Relaxed surfaces of Sr3SiO (Pm-3m)

Miller indices refer to the conventional cell with roughly a = 5.0 Å. A slab's termination, or an adsorbate's site, needn't be the most stable one. Unless it was free, the lattice is the bulk crystal's, which may come from another functional.

A (110) slab (4 O, 4 Si and 12 Sr atoms), relaxed in r2SCAN+rVV10 with the first 8 atoms held:
20
Lattice="5.0145 0 0 0 7.0916 0 0 0 29.5833" pbc="T T F"
Si 0 0 13.019
Sr 0 3.546 13.019
O 2.507 3.546 13.019
Sr 2.507 1.773 14.792
Sr 2.507 5.319 14.792
Sr 0 0 16.565
O 2.507 0 16.565
Si 0 3.546 16.565
Sr 2.507 2.369 8.124
Sr 0 6.933 9.326
O 2.507 0.239 9.407
Si 0 3.412 9.697
Sr 2.507 5.182 11.03
Sr 2.507 1.566 11.426
Sr 2.507 5.112 18.157
Sr 2.507 1.636 18.554
Si 0 6.958 19.886
O 2.507 3.785 20.176
Sr 0 3.388 20.257
Sr 2.507 5.915 21.459

A (110) slab (4 O, 4 Si and 12 Sr atoms), relaxed in r2SCAN+rVV10 with the first 10 atoms held:
20
Lattice="5.0145 0 0 0 7.0916 0 0 0 27.8104" pbc="T T F"
Sr 0 0 11.246
O 2.507 0 11.246
Si 0 3.546 11.246
Sr 2.507 1.773 13.019
Sr 2.507 5.319 13.019
Si 0 0 14.792
Sr 0 3.546 14.792
O 2.507 3.546 14.792
Sr 2.507 1.773 16.565
Sr 2.507 5.319 16.565
Sr 0 3.546 7.334
O 2.507 3.546 7.786
Si 0 0 8.087
Sr 2.507 1.767 9.281
Sr 2.507 5.325 9.281
Sr 0 0 18.192
Si 0 3.546 18.382
O 2.507 0 18.455
Sr 2.507 1.791 20.155
Sr 2.507 5.301 20.155

A (211) slab (6 O, 6 Si and 18 Sr atoms), relaxed in r2SCAN+rVV10 with the first 12 atoms held:
30
Lattice="7.0916 0 0 0 8.6854 0 0 0 27.6831" pbc="T T F"
Sr 1.773 2.895 11.794
Sr 5.319 2.895 11.794
O 0 1.448 12.818
Si 0 5.79 12.818
Sr 3.546 5.79 12.818
Sr 1.773 0 13.842
Sr 5.319 0 13.842
Sr 0 2.895 14.865
Si 3.546 2.895 14.865
O 3.546 7.238 14.865
Sr 1.773 5.79 15.889
Sr 5.319 5.79 15.889
Sr 7.088 0.221 7.318
Sr 3.543 2.312 8.839
O 7.091 7.234 8.832
Si 7.091 2.863 8.995
Sr 1.721 5.774 9.591
Sr 5.372 5.769 9.59
O 3.546 4.234 10.579
Sr 7.09 8.642 10.781
Si 3.546 8.583 10.965
Si 0 0.102 16.718
Sr 3.544 0.044 16.902
O 0 4.452 17.104
Sr 1.826 2.916 18.093
Sr 5.267 2.912 18.092
Si 3.545 5.823 18.688
Sr 7.089 6.373 18.844
O 3.545 1.452 18.851
Sr 3.542 8.464 20.365

A (100) slab (3 O, 3 Si and 9 Sr atoms), relaxed in r2SCAN+rVV10 with the first 5 atoms held:
15
Lattice="5.0145 0 0 0 5.0145 0 0 0 27.9364" pbc="T T F"
Sr 2.507 0 12.715
Sr 0 2.507 12.715
O 2.507 2.507 12.715
Si 0 0 15.222
Sr 2.507 2.507 15.222
Sr 2.507 0 7.65
Sr 0 2.507 7.65
O 2.507 2.507 7.782
Si 0 0 10.118
Sr 2.507 2.507 10.194
O 2.507 2.507 17.749
Sr 2.507 0 17.755
Sr 0 2.507 17.755
Si 0 0 19.816
Sr 2.507 2.507 20.38
